Relaxed structures from a DFT study of these cases:
- MoCl5 adsorbed on a full inhibitor layer of pyridine (bound by pyridine → pyridine*; 2.5 per nm²) on bare Ru(0001)
- the reaction MoCl5 → MoCl4* + Cl* at a full inhibitor layer of pyridine (bound by pyridine → pyridine*; 2.5 per nm²) on bare Ru(0001)
- MoCl5 adsorbed on a full inhibitor layer of pyridine (bound by pyridine → pyridine*; 2.5 per nm²), less one molecule per cell, on bare Ru(0001)
- the reaction MoCl5 → MoCl4* + Cl* at a full inhibitor layer of pyridine (bound by pyridine → pyridine*; 2.5 per nm²), less one molecule per cell, on bare Ru(0001)

They can include metastable forms and reference structures, such as a clean host or a free molecule. Learned potentials proposed many of the starting structures, and made any amorphous part.

A slab (C20Cl5H20MoN4Ru100, net moment 1.8 μB), relaxed in r2SCAN+rVV10 with the first 50 atoms held:
150
Lattice="13.485 0 0 -6.7425 11.6784 0 0 0 27.5" pbc="T T F"
Ru 0 1.557 6
Ru 2.697 1.557 6
Ru 5.394 1.557 6
Ru 8.091 1.557 6
Ru 10.788 1.557 6
Ru -1.349 3.893 6
Ru 1.348 3.893 6
Ru 4.045 3.893 6
Ru 6.742 3.893 6
Ru 9.439 3.893 6
Ru -2.697 6.229 6
Ru 0 6.229 6
Ru 2.697 6.229 6
Ru 5.394 6.229 6
Ru 8.091 6.229 6
Ru -4.046 8.564 6
Ru -1.349 8.564 6
Ru 1.348 8.564 6
Ru 4.045 8.564 6
Ru 6.742 8.564 6
Ru -5.394 10.9 6
Ru -2.697 10.9 6
Ru 0 10.9 6
Ru 2.697 10.9 6
Ru 5.394 10.9 6
Ru 1.348 0.779 8.126
Ru 4.045 0.779 8.126
Ru 6.742 0.779 8.126
Ru 9.439 0.779 8.126
Ru 12.136 0.779 8.126
Ru 0 3.114 8.126
Ru 2.697 3.114 8.126
Ru 5.394 3.114 8.126
Ru 8.091 3.114 8.126
Ru 10.788 3.114 8.126
Ru -1.349 5.45 8.126
Ru 1.348 5.45 8.126
Ru 4.045 5.45 8.126
Ru 6.742 5.45 8.126
Ru 9.439 5.45 8.126
Ru -2.697 7.786 8.126
Ru 0 7.786 8.126
Ru 2.697 7.786 8.126
Ru 5.394 7.786 8.126
Ru 8.091 7.786 8.126
Ru -4.046 10.121 8.126
Ru -1.349 10.121 8.126
Ru 1.348 10.121 8.126
Ru 4.045 10.121 8.126
Ru 6.742 10.121 8.126
Ru -0.011 1.546 10.249
Ru 8.098 1.544 10.216
Ru 2.698 1.552 10.215
Ru 10.799 1.56 10.24
Ru -1.352 3.881 10.23
Ru 6.743 3.9 10.231
Ru 9.448 3.886 10.246
Ru -2.713 6.233 10.234
Ru 0.014 6.224 10.223
Ru -1.361 8.566 10.244
Ru 4.042 8.563 10.238
Ru 6.74 8.568 10.244
Ru 5.408 1.563 10.257
Ru 1.355 3.903 10.259
Ru 4.048 3.895 10.267
Ru 2.691 6.223 10.255
Ru 5.387 6.228 10.257
Ru 8.075 6.233 10.254
Ru -4.051 8.568 10.25
Ru 1.351 8.573 10.256
Ru -5.401 10.881 10.26
Ru -2.69 10.89 10.252
Ru -0.004 10.898 10.266
Ru 2.693 10.886 10.261
Ru 5.391 10.888 10.276
Ru 1.354 0.776 12.282
Ru 4.035 0.789 12.276
Ru 6.757 0.763 12.33
Ru 9.467 0.794 12.291
Ru 12.138 0.765 12.288
Ru -0.004 3.069 12.327
Ru 2.721 3.088 12.285
Ru 8.125 3.13 12.31
Ru 4.004 5.439 12.3
Ru 6.709 5.448 12.306
Ru -1.392 5.47 12.289
Ru 9.427 5.453 12.255
Ru -2.699 7.775 12.328
Ru -0.013 7.786 12.261
Ru 5.385 7.767 12.319
Ru -1.315 10.096 12.294
Ru 1.324 10.106 12.322
Ru 6.743 10.157 12.297
Ru 5.398 3.13 12.363
Ru 10.838 3.106 12.35
Ru 1.303 5.424 12.373
Ru 2.63 7.755 12.371
Ru 8.086 7.759 12.38
Ru -4.061 10.126 12.386
Ru 4.036 10.141 12.37
Cl 2.672 1.473 14.21
C 8.007 1.771 14.269
C 6.639 3.795 14.291
C 7.96 3.207 14.404
C -1.938 3.444 14.434
C -1.969 4.898 14.428
N 0.501 5.132 14.352
C -0.781 5.682 14.379
C 3.814 7.152 14.352
C 9.106 7.348 14.413
N -3.016 7.657 14.409
N 5.014 7.847 14.392
C -2.676 8.974 14.424
C 2.474 9.199 14.449
C 4.924 9.228 14.438
C 6.799 0.989 14.483
H 8.961 1.267 14.492
C -0.585 2.903 14.51
C 5.479 2.975 14.532
C 0.541 3.757 14.478
H 6.534 4.873 14.508
C 2.537 7.77 14.526
C 8.083 8.321 14.523
C -5.006 9.715 14.499
C 3.703 9.949 14.528
C -3.624 10.035 14.533
H 3.903 6.084 14.594
H 8.879 6.332 14.733
H -0.841 6.719 14.702
H -1.643 9.195 14.696
H 5.836 9.73 14.741
H 1.498 3.384 14.801
H -2.851 5.401 14.796
H 1.547 9.684 14.768
H 6.954 0.01 14.916
H -0.434 1.904 14.91
H 4.608 3.47 14.935
H 8.753 3.744 14.91
H 1.714 7.183 14.916
H 7.13 8.024 14.942
H -5.694 10.472 14.862
H 10.796 2.939 15.041
H 3.702 10.934 14.977
H -3.28 10.963 14.957
N 5.715 1.687 15.099
Cl -0.761 10.6 16.696
Mo 5.188 1.217 16.934
Cl 4.25 3.364 17.328
Cl 3.109 0.305 17.392
Cl 6.947 1.681 18.298

A slab (C20Cl5H20MoN4Ru100, net moment 2.1 μB), relaxed in r2SCAN+rVV10 with the first 50 atoms held:
150
Lattice="13.485 0 0 -6.7425 11.6784 0 0 0 27.5" pbc="T T F"
Ru 0 1.557 6
Ru 2.697 1.557 6
Ru 5.394 1.557 6
Ru 8.091 1.557 6
Ru 10.788 1.557 6
Ru -1.349 3.893 6
Ru 1.348 3.893 6
Ru 4.045 3.893 6
Ru 6.742 3.893 6
Ru 9.439 3.893 6
Ru -2.697 6.229 6
Ru 0 6.229 6
Ru 2.697 6.229 6
Ru 5.394 6.229 6
Ru 8.091 6.229 6
Ru -4.046 8.564 6
Ru -1.349 8.564 6
Ru 1.348 8.564 6
Ru 4.045 8.564 6
Ru 6.742 8.564 6
Ru -5.394 10.9 6
Ru -2.697 10.9 6
Ru 0 10.9 6
Ru 2.697 10.9 6
Ru 5.394 10.9 6
Ru 1.348 0.779 8.126
Ru 4.045 0.779 8.126
Ru 6.742 0.779 8.126
Ru 9.439 0.779 8.126
Ru 12.136 0.779 8.126
Ru 0 3.114 8.126
Ru 2.697 3.114 8.126
Ru 5.394 3.114 8.126
Ru 8.091 3.114 8.126
Ru 10.788 3.114 8.126
Ru -1.349 5.45 8.126
Ru 1.348 5.45 8.126
Ru 4.045 5.45 8.126
Ru 6.742 5.45 8.126
Ru 9.439 5.45 8.126
Ru -2.697 7.786 8.126
Ru 0 7.786 8.126
Ru 2.697 7.786 8.126
Ru 5.394 7.786 8.126
Ru 8.091 7.786 8.126
Ru -4.046 10.121 8.126
Ru -1.349 10.121 8.126
Ru 1.348 10.121 8.126
Ru 4.045 10.121 8.126
Ru 6.742 10.121 8.126
Ru 5.382 1.549 10.24
Ru 10.793 1.547 10.233
Ru -0.003 1.556 10.242
Ru 8.1 1.568 10.22
Ru -1.35 3.899 10.232
Ru 9.422 3.894 10.231
Ru 2.696 6.246 10.243
Ru 8.079 6.226 10.249
Ru 4.06 8.567 10.234
Ru 6.745 8.571 10.248
Ru 2.687 10.889 10.248
Ru 2.703 1.556 10.264
Ru 1.325 3.887 10.261
Ru 4.031 3.886 10.257
Ru 6.74 3.879 10.251
Ru -2.695 6.23 10.252
Ru -0.015 6.229 10.264
Ru 5.39 6.22 10.25
Ru -1.353 8.543 10.274
Ru -4.039 8.56 10.261
Ru 1.35 8.564 10.257
Ru -5.387 10.906 10.257
Ru -2.697 10.907 10.257
Ru -0.01 10.885 10.256
Ru 5.404 10.891 10.251
Ru 6.791 0.72 12.33
Ru 1.374 0.761 12.292
Ru 9.432 0.784 12.261
Ru 12.172 0.791 12.287
Ru 2.655 3.12 12.292
Ru 10.717 3.103 12.336
Ru 5.367 3.154 12.333
Ru -1.386 5.447 12.322
Ru 1.362 5.446 12.277
Ru 6.768 5.447 12.279
Ru 9.387 5.424 12.277
Ru 4.039 5.453 12.275
Ru 2.736 7.81 12.301
Ru 8.092 7.779 12.286
Ru -4.077 10.148 12.282
Ru -1.32 10.107 12.272
Ru 1.359 10.117 12.283
Ru 6.773 10.163 12.313
Ru 4.06 0.747 12.417
Ru -0.016 3.1 12.351
Ru 8.02 3.109 12.352
Ru -2.746 7.795 12.363
Ru 0.001 7.773 12.365
Ru 5.45 7.765 12.372
Ru 4.051 10.199 12.393
C -1.327 2.332 14.292
C 5.445 9.598 14.303
C 6.129 0.473 14.414
N 4.827 0.991 14.409
C 7.248 2.723 14.418
C 10.802 2.813 14.433
C 10.629 4.229 14.351
Cl 2.516 4.83 14.386
C 3.126 8.043 14.409
N 5.59 8.222 14.44
N -3.297 8.262 14.418
C 3.013 9.479 14.425
C 7.31 1.267 14.453
H 12.362 1.277 14.525
C 4.762 2.369 14.476
C -0.225 3.228 14.537
C 5.879 3.244 14.495
C -1.701 5.104 14.471
H 8.601 6.92 14.504
C 4.447 7.483 14.46
H 6.377 10.157 14.509
C 4.192 10.274 14.527
H 9.667 4.657 14.638
H -1.762 9.622 14.596
H 2.057 9.898 14.744
H 8.214 0.792 14.829
H 3.797 2.748 14.786
H 4.565 6.469 14.821
Cl 0.033 7.698 14.811
H -0.53 11.125 14.762
H 10.045 2.173 14.87
H 5.724 4.235 14.91
N -0.503 4.535 14.926
H -1.902 6.07 14.915
H 2.347 7.487 14.897
H 0.669 2.807 14.981
H 7.989 3.253 15.017
C -4.45 7.812 14.964
C -2.724 9.333 15.002
H 4.169 11.263 14.971
C 8.431 8.411 16.057
C -3.276 10.001 16.082
Mo 0.668 5.578 16.224
H 7.505 7.999 16.432
H -2.771 10.873 16.473
C -4.465 9.535 16.623
Cl 2.333 6.858 17.309
Cl 1.264 3.633 17.37
H -4.919 10.034 17.47
Cl -1.1 6.146 17.594

A slab (C20Cl5H20MoN4Ru100, net moment 2.8 μB), relaxed in r2SCAN+rVV10 with the first 50 atoms held:
150
Lattice="13.485 0 0 -6.7425 11.6784 0 0 0 27.5" pbc="T T F"
Ru 0 1.557 6
Ru 2.697 1.557 6
Ru 5.394 1.557 6
Ru 8.091 1.557 6
Ru 10.788 1.557 6
Ru -1.349 3.893 6
Ru 1.348 3.893 6
Ru 4.045 3.893 6
Ru 6.742 3.893 6
Ru 9.439 3.893 6
Ru -2.697 6.229 6
Ru 0 6.229 6
Ru 2.697 6.229 6
Ru 5.394 6.229 6
Ru 8.091 6.229 6
Ru -4.046 8.564 6
Ru -1.349 8.564 6
Ru 1.348 8.564 6
Ru 4.045 8.564 6
Ru 6.742 8.564 6
Ru -5.394 10.9 6
Ru -2.697 10.9 6
Ru 0 10.9 6
Ru 2.697 10.9 6
Ru 5.394 10.9 6
Ru 1.348 0.779 8.126
Ru 4.045 0.779 8.126
Ru 6.742 0.779 8.126
Ru 9.439 0.779 8.126
Ru 12.136 0.779 8.126
Ru 0 3.114 8.126
Ru 2.697 3.114 8.126
Ru 5.394 3.114 8.126
Ru 8.091 3.114 8.126
Ru 10.788 3.114 8.126
Ru -1.349 5.45 8.126
Ru 1.348 5.45 8.126
Ru 4.045 5.45 8.126
Ru 6.742 5.45 8.126
Ru 9.439 5.45 8.126
Ru -2.697 7.786 8.126
Ru 0 7.786 8.126
Ru 2.697 7.786 8.126
Ru 5.394 7.786 8.126
Ru 8.091 7.786 8.126
Ru -4.046 10.121 8.126
Ru -1.349 10.121 8.126
Ru 1.348 10.121 8.126
Ru 4.045 10.121 8.126
Ru 6.742 10.121 8.126
Ru 5.393 1.555 10.243
Ru 8.084 1.558 10.246
Ru 10.794 1.551 10.248
Ru 1.354 3.885 10.247
Ru -2.697 6.221 10.244
Ru 0.009 6.226 10.213
Ru 5.398 6.226 10.233
Ru 1.35 8.571 10.244
Ru 4.054 8.563 10.231
Ru 2.682 10.895 10.249
Ru 0.001 1.566 10.255
Ru 2.701 1.553 10.265
Ru -1.353 3.896 10.251
Ru 4.047 3.884 10.267
Ru 6.749 3.878 10.263
Ru 9.441 3.894 10.259
Ru 2.705 6.226 10.252
Ru 8.095 6.231 10.252
Ru -4.04 8.565 10.251
Ru -1.346 8.564 10.26
Ru 6.749 8.567 10.253
Ru -5.388 10.886 10.254
Ru -2.698 10.889 10.259
Ru -0.001 10.899 10.265
Ru 5.389 10.888 10.255
Ru 1.337 0.77 12.288
Ru 4.038 0.773 12.326
Ru 9.467 0.802 12.294
Ru 12.174 0.769 12.282
Ru 2.701 3.121 12.288
Ru 10.763 3.089 12.287
Ru 8.085 3.157 12.291
Ru 9.41 5.434 12.29
Ru -1.359 5.45 12.347
Ru 4.064 5.461 12.265
Ru 6.737 5.454 12.272
Ru -2.667 7.759 12.341
Ru 0.005 7.793 12.268
Ru 2.691 7.771 12.335
Ru 5.392 7.759 12.341
Ru -1.301 10.085 12.289
Ru 1.341 10.095 12.312
Ru 4.033 10.144 12.328
Ru 6.748 10.118 12.269
Ru 6.758 0.759 12.351
Ru 0.03 3.092 12.365
Ru 5.407 3.167 12.401
Ru 1.416 5.457 12.364
Ru 8.087 7.749 12.358
Ru -4.058 10.113 12.392
C 9.274 7.085 14.349
C 5.541 0.388 14.414
N 4.28 0.956 14.404
C 4.218 2.332 14.399
C 6.641 2.576 14.443
C -0.72 3.574 14.41
C 1.508 4.546 14.432
N 0.986 5.798 14.405
C -0.391 5.983 14.369
C 3.62 7.317 14.391
N -2.898 7.523 14.425
N 4.931 7.794 14.419
C -2.668 8.867 14.449
C 5.058 9.155 14.428
C 2.656 9.579 14.373
Cl 13.158 0.42 14.537
C 6.744 1.136 14.5
Cl 9.911 1.855 14.524
C 0.683 3.364 14.455
C -1.3 4.901 14.461
C 8.158 7.958 14.514
C 2.478 8.162 14.474
C -5.041 9.372 14.529
C -3.709 9.849 14.549
C 3.983 10.087 14.475
H -1.392 2.745 14.616
C 5.353 3.182 14.561
H 9.15 6.019 14.581
H 3.235 2.711 14.659
H 7.509 3.16 14.742
H 3.519 6.28 14.703
H -0.721 6.97 14.685
H -1.654 9.126 14.744
H 6.032 9.514 14.713
H 1.833 10.231 14.68
H -1.18 11.026 14.72
H 2.513 4.492 14.842
H 1.079 2.463 14.901
H 7.23 7.586 14.933
H 1.559 7.755 14.862
H -5.787 10.059 14.895
H 4.15 11.063 14.895
H 7.618 0.697 14.961
H 5.241 4.176 14.979
H -2.256 5.033 14.951
H -3.498 10.832 14.952
Mo 11.802 1.714 16.414
Cl 10.682 3.513 17.335
Cl 4.088 11.609 17.487
Cl 0.304 1.883 17.576

A slab (C20Cl5H20MoN4Ru100, net moment 2 μB), relaxed in r2SCAN+rVV10 with the first 50 atoms held:
150
Lattice="13.485 0 0 -6.7425 11.6784 0 0 0 27.5" pbc="T T F"
Ru 0 1.557 6
Ru 2.697 1.557 6
Ru 5.394 1.557 6
Ru 8.091 1.557 6
Ru 10.788 1.557 6
Ru -1.349 3.893 6
Ru 1.348 3.893 6
Ru 4.045 3.893 6
Ru 6.742 3.893 6
Ru 9.439 3.893 6
Ru -2.697 6.229 6
Ru 0 6.229 6
Ru 2.697 6.229 6
Ru 5.394 6.229 6
Ru 8.091 6.229 6
Ru -4.046 8.564 6
Ru -1.349 8.564 6
Ru 1.348 8.564 6
Ru 4.045 8.564 6
Ru 6.742 8.564 6
Ru -5.394 10.9 6
Ru -2.697 10.9 6
Ru 0 10.9 6
Ru 2.697 10.9 6
Ru 5.394 10.9 6
Ru 1.348 0.779 8.126
Ru 4.045 0.779 8.126
Ru 6.742 0.779 8.126
Ru 9.439 0.779 8.126
Ru 12.136 0.779 8.126
Ru 0 3.114 8.126
Ru 2.697 3.114 8.126
Ru 5.394 3.114 8.126
Ru 8.091 3.114 8.126
Ru 10.788 3.114 8.126
Ru -1.349 5.45 8.126
Ru 1.348 5.45 8.126
Ru 4.045 5.45 8.126
Ru 6.742 5.45 8.126
Ru 9.439 5.45 8.126
Ru -2.697 7.786 8.126
Ru 0 7.786 8.126
Ru 2.697 7.786 8.126
Ru 5.394 7.786 8.126
Ru 8.091 7.786 8.126
Ru -4.046 10.121 8.126
Ru -1.349 10.121 8.126
Ru 1.348 10.121 8.126
Ru 4.045 10.121 8.126
Ru 6.742 10.121 8.126
Ru -0.005 1.543 10.244
Ru 2.705 1.55 10.238
Ru 5.388 1.556 10.246
Ru 8.1 1.567 10.24
Ru 10.797 1.561 10.244
Ru -1.363 3.881 10.236
Ru 1.346 3.898 10.245
Ru -2.715 6.227 10.237
Ru 0.012 6.225 10.222
Ru 2.695 6.227 10.245
Ru 5.391 6.225 10.238
Ru -1.36 8.559 10.25
Ru 4.048 8.562 10.234
Ru 6.748 8.569 10.245
Ru 2.692 10.887 10.244
Ru 4.033 3.894 10.262
Ru 6.753 3.881 10.253
Ru 9.442 3.884 10.254
Ru 8.082 6.23 10.26
Ru -4.047 8.57 10.253
Ru 1.35 8.568 10.252
Ru -5.391 10.888 10.268
Ru -2.696 10.908 10.261
Ru -0.005 10.889 10.26
Ru 5.394 10.885 10.273
Ru 6.784 0.723 12.337
Ru 1.364 0.772 12.278
Ru 9.469 0.8 12.275
Ru 12.163 0.761 12.289
Ru -0.006 3.053 12.309
Ru 2.69 3.128 12.275
Ru 5.372 3.18 12.34
Ru 1.322 5.407 12.349
Ru 6.739 5.444 12.279
Ru 9.395 5.438 12.279
Ru -1.391 5.454 12.306
Ru 4.017 5.451 12.289
Ru -2.695 7.759 12.318
Ru -0.012 7.784 12.265
Ru 5.399 7.762 12.315
Ru -1.302 10.079 12.287
Ru 1.339 10.097 12.304
Ru 4.037 10.135 12.349
Ru 6.755 10.167 12.303
Ru 4.064 0.811 12.385
Ru 8.072 3.102 12.375
Ru 10.788 3.089 12.379
Ru 2.628 7.753 12.373
Ru 8.092 7.768 12.379
Ru -4.059 10.161 12.403
N 0.654 5.024 14.332
C 3.827 7.099 14.322
C 6.005 0.567 14.425
N 4.745 1.175 14.393
C 4.769 2.561 14.448
C 7.271 2.721 14.449
C -1.885 3.528 14.438
C 0.609 3.634 14.39
C -0.585 5.658 14.394
C 9.198 7.37 14.416
N -2.952 7.77 14.401
N 5.031 7.786 14.376
C -2.711 9.115 14.411
C 2.509 9.15 14.42
C 4.956 9.163 14.426
C 7.24 1.268 14.489
C -0.591 2.878 14.451
C 5.953 3.347 14.497
C -1.822 4.973 14.476
C 2.554 7.721 14.516
C 8.113 8.273 14.528
C -5.072 9.689 14.503
C 3.74 9.895 14.499
H 3.907 6.025 14.551
H -1.674 9.374 14.63
C -3.72 10.113 14.56
H 1.532 3.158 14.711
H 9.04 6.333 14.71
H -0.56 6.704 14.696
H 1.582 9.652 14.711
H -0.526 1.858 14.807
H 3.829 3.013 14.757
H 5.856 9.658 14.764
H -0.751 11.215 14.764
H 8.109 0.746 14.88
H 5.877 4.357 14.89
H -2.655 5.527 14.879
H 1.736 7.139 14.922
H -5.813 10.391 14.87
H -3.451 11.092 14.935
H 10.811 3.043 15.009
H 8.065 3.206 15.015
H 7.181 7.927 14.958
H 3.756 10.869 14.974
Cl 1.593 0.998 16.298
Cl 11.027 0.976 16.743
Cl 6.413 10.215 17.269
Mo -0.318 0.923 17.584
Cl -0.32 3.286 17.71
Cl -0.072 0.678 19.789

A slab (C20Cl5H20MoN4Ru100, net moment 2.7 μB), relaxed in r2SCAN+rVV10 with the first 50 atoms held:
150
Lattice="13.485 0 0 -6.7425 11.6784 0 0 0 27.5" pbc="T T F"
Ru 0 1.557 6
Ru 2.697 1.557 6
Ru 5.394 1.557 6
Ru 8.091 1.557 6
Ru 10.788 1.557 6
Ru -1.349 3.893 6
Ru 1.348 3.893 6
Ru 4.045 3.893 6
Ru 6.742 3.893 6
Ru 9.439 3.893 6
Ru -2.697 6.229 6
Ru 0 6.229 6
Ru 2.697 6.229 6
Ru 5.394 6.229 6
Ru 8.091 6.229 6
Ru -4.046 8.564 6
Ru -1.349 8.564 6
Ru 1.348 8.564 6
Ru 4.045 8.564 6
Ru 6.742 8.564 6
Ru -5.394 10.9 6
Ru -2.697 10.9 6
Ru 0 10.9 6
Ru 2.697 10.9 6
Ru 5.394 10.9 6
Ru 1.348 0.779 8.126
Ru 4.045 0.779 8.126
Ru 6.742 0.779 8.126
Ru 9.439 0.779 8.126
Ru 12.136 0.779 8.126
Ru 0 3.114 8.126
Ru 2.697 3.114 8.126
Ru 5.394 3.114 8.126
Ru 8.091 3.114 8.126
Ru 10.788 3.114 8.126
Ru -1.349 5.45 8.126
Ru 1.348 5.45 8.126
Ru 4.045 5.45 8.126
Ru 6.742 5.45 8.126
Ru 9.439 5.45 8.126
Ru -2.697 7.786 8.126
Ru 0 7.786 8.126
Ru 2.697 7.786 8.126
Ru 5.394 7.786 8.126
Ru 8.091 7.786 8.126
Ru -4.046 10.121 8.126
Ru -1.349 10.121 8.126
Ru 1.348 10.121 8.126
Ru 4.045 10.121 8.126
Ru 6.742 10.121 8.126
Ru 10.797 1.55 10.249
Ru 5.394 1.556 10.245
Ru 8.084 1.555 10.244
Ru 1.355 3.885 10.248
Ru -2.696 6.221 10.245
Ru 0.01 6.226 10.214
Ru 5.399 6.224 10.233
Ru 1.35 8.571 10.244
Ru 4.055 8.563 10.231
Ru 2.683 10.895 10.249
Ru 0.001 1.566 10.256
Ru 2.702 1.554 10.264
Ru -1.352 3.896 10.251
Ru 4.048 3.883 10.266
Ru 6.749 3.877 10.263
Ru 9.442 3.895 10.258
Ru 2.706 6.226 10.253
Ru 8.095 6.231 10.251
Ru -4.04 8.566 10.251
Ru -1.346 8.564 10.26
Ru 6.75 8.566 10.252
Ru -5.388 10.886 10.254
Ru -2.698 10.889 10.259
Ru 0 10.898 10.262
Ru 5.391 10.889 10.257
Ru 1.34 0.77 12.287
Ru 4.039 0.773 12.325
Ru 9.465 0.801 12.289
Ru 12.18 0.767 12.29
Ru 2.702 3.12 12.289
Ru 10.764 3.09 12.284
Ru 8.083 3.156 12.287
Ru 9.412 5.436 12.289
Ru -1.358 5.452 12.345
Ru 4.066 5.46 12.266
Ru 6.738 5.457 12.271
Ru -2.669 7.758 12.336
Ru 0.004 7.792 12.268
Ru 2.692 7.772 12.335
Ru 5.392 7.759 12.341
Ru -1.298 10.087 12.289
Ru 1.342 10.095 12.314
Ru 4.037 10.148 12.328
Ru 6.751 10.118 12.27
Ru 6.753 0.757 12.357
Ru 0.033 3.091 12.367
Ru 5.415 3.17 12.412
Ru 1.419 5.458 12.364
Ru 8.087 7.748 12.361
Ru -4.058 10.116 12.392
C 5.558 0.405 14.419
N 4.285 0.946 14.404
C 4.194 2.319 14.4
C -0.725 3.591 14.411
C 1.509 4.547 14.434
N 0.994 5.802 14.403
C -0.382 5.995 14.361
C 9.269 7.1 14.351
C 3.618 7.334 14.394
N -2.901 7.538 14.422
N 4.924 7.821 14.417
C -2.674 8.881 14.449
C 5.041 9.185 14.425
C 2.635 9.59 14.373
C 6.743 1.179 14.504
Cl 9.883 1.925 14.485
C 6.609 2.619 14.453
C 0.677 3.371 14.459
C -1.299 4.921 14.461
C 8.153 7.973 14.517
C 2.469 8.172 14.474
C -5.049 9.387 14.526
C -3.715 9.862 14.547
C 3.959 10.107 14.477
Cl 13.1 0.452 14.583
H -1.4 2.763 14.607
C 5.309 3.194 14.57
H 9.146 6.035 14.59
H 3.2 2.677 14.652
H 3.523 6.298 14.708
H -0.707 6.987 14.668
H -1.659 9.144 14.738
H 6.013 9.552 14.707
H 1.808 10.235 14.682
H -1.142 11.044 14.728
H 7.462 3.22 14.758
H 2.515 4.49 14.841
H 1.063 2.468 14.913
H 7.225 7.602 14.937
H 1.554 7.758 14.863
H -5.794 10.077 14.89
H -3.498 10.846 14.943
H 4.117 11.085 14.894
H 7.627 0.757 14.966
H 5.172 4.185 14.988
H -2.254 5.06 14.951
Mo 11.729 1.769 16.408
Cl 10.602 3.58 17.304
Cl 10.684 0.006 17.447
Cl 0.196 1.941 17.622

A slab (C20Cl5H20MoN4Ru100, net moment 1 μB), relaxed in r2SCAN+rVV10 with the first 50 atoms held:
150
Lattice="13.485 0 0 -6.7425 11.6784 0 0 0 27.5" pbc="T T F"
Ru 0 1.557 6
Ru 2.697 1.557 6
Ru 5.394 1.557 6
Ru 8.091 1.557 6
Ru 10.788 1.557 6
Ru -1.349 3.893 6
Ru 1.348 3.893 6
Ru 4.045 3.893 6
Ru 6.742 3.893 6
Ru 9.439 3.893 6
Ru -2.697 6.229 6
Ru 0 6.229 6
Ru 2.697 6.229 6
Ru 5.394 6.229 6
Ru 8.091 6.229 6
Ru -4.046 8.564 6
Ru -1.349 8.564 6
Ru 1.348 8.564 6
Ru 4.045 8.564 6
Ru 6.742 8.564 6
Ru -5.394 10.9 6
Ru -2.697 10.9 6
Ru 0 10.9 6
Ru 2.697 10.9 6
Ru 5.394 10.9 6
Ru 1.348 0.779 8.126
Ru 4.045 0.779 8.126
Ru 6.742 0.779 8.126
Ru 9.439 0.779 8.126
Ru 12.136 0.779 8.126
Ru 0 3.114 8.126
Ru 2.697 3.114 8.126
Ru 5.394 3.114 8.126
Ru 8.091 3.114 8.126
Ru 10.788 3.114 8.126
Ru -1.349 5.45 8.126
Ru 1.348 5.45 8.126
Ru 4.045 5.45 8.126
Ru 6.742 5.45 8.126
Ru 9.439 5.45 8.126
Ru -2.697 7.786 8.126
Ru 0 7.786 8.126
Ru 2.697 7.786 8.126
Ru 5.394 7.786 8.126
Ru 8.091 7.786 8.126
Ru -4.046 10.121 8.126
Ru -1.349 10.121 8.126
Ru 1.348 10.121 8.126
Ru 4.045 10.121 8.126
Ru 6.742 10.121 8.126
Ru 5.394 1.558 10.241
Ru 8.1 1.563 10.241
Ru -1.352 3.877 10.232
Ru 1.346 3.887 10.222
Ru 6.753 3.878 10.243
Ru -2.71 6.224 10.233
Ru 0.002 6.221 10.205
Ru 2.7 6.228 10.25
Ru 5.39 6.227 10.231
Ru -4.047 8.572 10.243
Ru -1.36 8.573 10.247
Ru 1.361 8.572 10.242
Ru 4.047 8.56 10.242
Ru 2.698 10.893 10.241
Ru 0 1.566 10.264
Ru 2.701 1.557 10.258
Ru 10.804 1.566 10.281
Ru 4.033 3.896 10.257
Ru 9.429 3.884 10.255
Ru 8.095 6.234 10.254
Ru 6.749 8.574 10.253
Ru -5.394 10.905 10.279
Ru -2.695 10.906 10.26
Ru -0.004 10.887 10.262
Ru 5.395 10.894 10.269
Ru 6.78 0.723 12.331
Ru 1.389 0.803 12.35
Ru 9.438 0.773 12.275
Ru 10.746 3.143 12.341
Ru 2.683 3.164 12.277
Ru 5.367 3.185 12.33
Ru 1.313 5.436 12.292
Ru 6.755 5.442 12.263
Ru 9.394 5.432 12.279
Ru -1.329 5.458 12.253
Ru 4.035 5.452 12.29
Ru -2.693 7.755 12.304
Ru -0.008 7.769 12.261
Ru 5.415 7.763 12.313
Ru -1.308 10.098 12.293
Ru 1.348 10.091 12.282
Ru 6.751 10.139 12.289
Ru 4.094 0.81 12.356
Ru 12.104 0.751 12.356
Ru 0.011 3.149 12.44
Ru 8.047 3.105 12.359
Ru 2.65 7.771 12.394
Ru 8.092 7.774 12.357
Ru 4.042 10.098 12.365
Ru -4.052 10.15 12.38
Cl -0.167 6.342 14.188
C 4.087 7.01 14.341
C 6.009 0.553 14.421
N 4.743 1.15 14.389
C 4.753 2.537 14.43
C 7.257 2.725 14.432
C -4.164 7.269 14.395
N -2.862 7.738 14.386
N 5.153 7.873 14.391
C -2.681 9.099 14.372
C 4.845 9.231 14.436
C 7.236 1.272 14.472
C 5.931 3.334 14.486
H 4.333 5.957 14.541
C 2.735 7.41 14.533
C 8.187 8.118 14.511
C 2.424 8.796 14.452
C -5.072 9.546 14.483
C 3.521 9.741 14.501
C -3.741 10.045 14.532
Mo -0.395 2.672 14.591
H -1.666 9.408 14.629
H 3.802 2.982 14.722
H 9.234 6.213 14.658
Cl 11.845 0.669 14.814
H 8.118 0.755 14.844
Cl 1.544 1.228 14.778
Cl 10.865 3.74 14.756
H 1.441 9.122 14.781
H 5.658 9.858 14.777
H -5.859 10.218 14.812
H -0.732 11.208 14.785
H 5.849 4.342 14.884
H 2.037 6.684 14.919
H 7.255 7.733 14.908
H -3.506 11.026 14.924
H 8.056 3.221 14.982
H 3.345 10.697 14.973
Cl 0.569 4.001 16.253
H -1.149 7.823 16.448
N -0.284 9.684 16.642
C -0.299 8.364 16.852
H 0.729 11.447 16.965
C 0.751 10.374 17.134
C 0.71 7.685 17.525
H 0.649 6.61 17.644
C 1.806 9.788 17.819
C 1.787 8.412 18.012
H 2.622 10.397 18.188
H 2.598 7.916 18.533
